Relaxed surfaces of WMoS8 (Pc)

Miller indices refer to the conventional cell with roughly a = 13.4 Å, b = 6.3 Å, c = 11.0 Å, beta = 93.9°. A slab's termination, or an adsorbate's site, needn't be the most stable one. Unless it was free, the lattice is the bulk crystal's, which may come from another functional.

A (100) slab (4 Mo, 32 S and 4 W atoms), relaxed in r2SCAN+D4 with the first 14 atoms held:
40
Lattice="6.3478 0 0 0 11.0004 0 0 0 25.2176" pbc="T T F"
S 3.272 1.805 10.656
S 3.076 7.305 10.656
S 5.18 1.876 11.411
S 1.168 7.376 11.411
S 0.454 5.471 11.705
S 5.894 10.971 11.705
S 1.589 0.449 14.733
S 4.753 0.444 14.739
S 0.002 3.206 14.722
S 3.169 3.208 14.722
S 1.595 5.944 14.739
S 4.759 5.949 14.733
S 3.179 8.708 14.722
S 6.346 8.706 14.722
S 1.119 4.952 7.332
S 5.229 10.453 7.332
S 3.31 0.005 7.824
S 3.038 5.505 7.824
S 3.354 1.903 8.605
S 2.993 7.403 8.605
S 0.338 3.803 8.839
S 6.01 9.303 8.839
S 5.61 5.028 10.089
S 0.738 10.528 10.089
Mo 1.586 2.291 16.285
Mo 4.759 2.292 16.281
W 0 5.028 16.285
W 3.176 5.026 16.29
Mo 1.588 7.792 16.281
Mo 4.761 7.791 16.285
W 0 10.528 16.285
W 3.171 10.527 16.29
S 1.584 0.449 17.843
S 4.761 0.45 17.841
S 3.174 3.202 17.843
S 6.346 3.204 17.841
S 4.764 5.95 17.843
S 1.587 5.95 17.841
S 0.002 8.704 17.841
S 3.173 8.702 17.843

A (201) slab (8 Mo, 64 S and 8 W atoms), relaxed in r2SCAN+D4 with the first 31 atoms held:
80
Lattice="6.3478 0 0 0 26.1204 0 0 0 28.1431" pbc="T T F"
S 1.595 8.462 11.609
S 4.759 8.469 11.607
S 5.18 16.119 12.309
W 0 6.882 12.468
W 3.179 6.876 12.473
S 3 22.286 12.721
S 5.605 19.49 12.795
S 3.176 4.512 12.871
S 6.337 4.517 12.86
S 3.179 10.843 13.013
S 6.346 10.841 13.013
S 5.224 25.525 13.222
Mo 1.592 9.26 13.877
Mo 4.762 9.253 13.886
S 6.012 23.77 13.923
S 3.302 25.753 13.919
S 1.589 6.884 14.274
S 4.766 6.873 14.282
S 1.589 13.191 14.428
S 4.753 13.183 14.431
S 0.454 19.054 14.406
S 3.076 21.167 14.446
S 1.168 20.84 15.13
W 0 11.603 15.289
W 3.169 11.598 15.294
S 3.348 0.888 15.542
S 0.743 24.212 15.616
S 0.011 9.239 15.681
S 3.172 9.233 15.692
S 0.002 15.563 15.834
S 3.169 15.564 15.835
S 0.006 1.307 7.385
S 3.183 1.309 7.387
S 5.219 16.142 7.594
S 5.929 14.335 8.255
S 3.296 16.39 8.281
Mo 1.599 25.961 8.342
Mo 4.767 25.962 8.356
S 1.588 3.703 8.799
S 4.761 3.7 8.793
W 0.004 2.116 9.67
W 3.173 2.116 9.672
S 3.336 17.594 9.942
S 0.677 14.635 9.966
S 0.02 25.854 10.092
S 3.176 25.853 10.104
S 0 6.106 10.193
S 3.17 6.106 10.196
S 1.099 20.857 10.377
Mo 1.585 4.519 11.067
Mo 4.758 4.524 11.058
S 0.315 19.096 11.077
S 3.028 21.069 11.07
S 1.586 2.144 11.48
S 4.761 2.152 11.47
S 5.815 14.295 11.59
S 3.265 16.453 11.651
S 1.183 3.988 15.985
S 3.111 4.389 16.579
Mo 1.586 13.973 16.707
Mo 4.759 13.976 16.704
S 0.468 2.388 17.048
S 1.583 11.595 17.102
S 4.761 11.595 17.099
S 5.919 23.795 17.253
S 3.284 25.884 17.263
S 1.587 17.941 17.36
S 4.755 17.942 17.36
S 3.073 5.999 17.851
S 5.186 25.573 17.97
W 3.17 16.314 18.109
W 6.347 16.324 18.1
S 3.174 13.96 18.516
S 6.344 13.969 18.518
S 5.675 3.11 18.601
S 3.08 5.314 19.787
S 1.587 16.418 19.885
S 4.757 16.432 19.882
S 0.493 3.248 20.286
S 1.146 5.187 20.469

A (20-1) slab (8 Mo, 64 S and 8 W atoms), relaxed in r2SCAN+D4 with the first 30 atoms held:
80
Lattice="6.3478 0 0 0 25.4006 0 0 0 27.7017" pbc="T T F"
S 1.589 9.815 11.735
S 4.766 9.813 11.722
S 5.605 24.038 12.01
S 1.168 21.343 12.139
S 0.336 0.344 12.394
W 0 11.421 12.562
W 3.179 11.419 12.555
S 3.076 21.802 12.743
S 0.002 13.793 12.929
S 3.169 13.792 12.93
S 0.011 7.484 13.182
S 3.172 7.477 13.173
S 5.894 18.133 13.785
Mo 1.592 9.077 14.029
Mo 4.762 9.073 14.018
S 3.046 24.839 14.159
S 1.124 0.162 14.276
S 1.595 11.459 14.359
S 4.759 11.457 14.367
S 3 22.821 14.529
S 1.581 5.14 14.623
S 4.759 5.142 14.636
S 0.743 19.365 14.912
S 5.18 16.67 15.04
S 6.012 21.072 15.296
W 0 6.748 15.463
W 3.169 6.746 15.456
S 3.272 17.129 15.644
S 3.179 9.119 15.831
S 6.346 9.12 15.83
S 3.167 17 7.453
S 6.343 16.997 7.457
S 5.65 2.117 7.877
Mo 1.58 18.454 8.441
Mo 4.755 18.452 8.438
S 0.515 3.489 8.808
S 1.583 14.575 8.853
S 4.757 14.575 8.854
S 5.077 0.717 9.269
S 5.74 5.143 9.279
W 3.167 16.163 9.723
W 6.345 16.161 9.729
S 3.187 1.147 9.958
S 3.169 18.542 10.193
S 6.339 18.537 10.191
S 3.173 12.169 10.272
S 6.347 12.169 10.277
S 0.434 22.787 10.876
Mo 1.586 13.764 11.126
Mo 4.758 13.763 11.129
S 5.114 4.978 11.225
S 3.201 4.228 11.256
S 1.587 16.136 11.531
S 4.752 16.132 11.52
S 3.315 2.23 11.7
S 3.171 2.791 16.04
S 6.331 2.801 16.046
S 0.409 13.38 16.753
Mo 1.58 4.383 16.906
Mo 4.752 4.388 16.915
S 3.314 20.172 17.064
S 5.224 20.921 17.182
S 1.586 6.769 17.271
S 4.755 6.775 17.27
S 3.364 18.15 17.427
S 1.578 0.413 17.573
S 4.758 0.418 17.56
S 5.605 14.656 17.875
S 1.145 11.915 17.993
W 3.169 2.038 18.309
W 6.341 2.041 18.31
S 0.377 16.331 18.281
S 3.067 12.395 18.522
S 3.163 4.397 18.722
S 6.343 4.401 18.721
S 3.071 15.39 20.031
S 1.581 1.94 20.089
S 4.755 1.94 20.088
S 1.161 16.134 20.167
S 3.035 13.358 20.337
